Relaxed surfaces of O3KW (Pm-3m)

Miller indices refer to the conventional cell with roughly a = 3.9 Å. A slab's termination, or an adsorbate's site, needn't be the most stable one. Unless it was free, the lattice is the bulk crystal's, which may come from another functional.

A (100) slab with KO beyond the crystal's formula (K4O10W3), relaxed in r2SCAN+rVV10:
17
Lattice="3.9139 0 0 0 3.9139 0 0 0 27.3017" pbc="T T F"
K 0 0 7.663
O 1.957 1.957 7.856
O 1.957 0 9.741
O 0 1.957 9.741
W 1.957 1.957 9.682
K 0 0 11.683
O 1.957 1.957 11.687
O 1.957 0 13.651
O 0 1.957 13.651
W 1.957 1.957 13.651
K 0 0 15.618
O 1.957 1.957 15.614
O 1.957 0 17.56
O 0 1.957 17.56
W 1.957 1.957 17.62
O 1.957 1.957 19.446
K 0 0 19.639

A (100) slab with K2WO2 beyond the crystal's formula (K4O8W3), relaxed in r2SCAN+rVV10:
15
Lattice="3.9139 0 0 0 3.9139 0 0 0 27.3017" pbc="T T F"
K 0 0 7.631
O 1.957 1.957 7.875
O 1.957 0 9.735
W 1.957 1.957 9.691
O 1.957 1.957 11.629
K 0 0 11.695
O 1.957 0 13.651
O 0 1.957 13.651
W 1.957 1.957 13.651
K 0 0 15.607
O 1.957 1.957 15.673
O 1.957 0 17.566
W 1.957 1.957 17.611
O 1.957 1.957 19.427
K 0 0 19.671

A (100) slab with W3O8 beyond the crystal's formula (KO11W4), relaxed in r2SCAN+rVV10:
16
Lattice="3.9139 0 0 0 3.9139 0 0 0 27.3017" pbc="T T F"
O 1.956 0 7.709
O 3.912 1.958 7.707
W 1.956 1.958 7.978
O 1.956 1.957 9.726
W 1.957 1.957 11.723
O 3.913 1.956 11.706
O 1.956 3.913 11.707
K 0 0 13.651
O 1.957 1.956 13.651
O 0 1.956 15.595
W 1.957 1.957 15.578
O 1.957 3.913 15.595
O 1.958 1.957 17.576
W 1.958 1.958 19.324
O 1.958 0 19.592
O 0.001 1.958 19.594
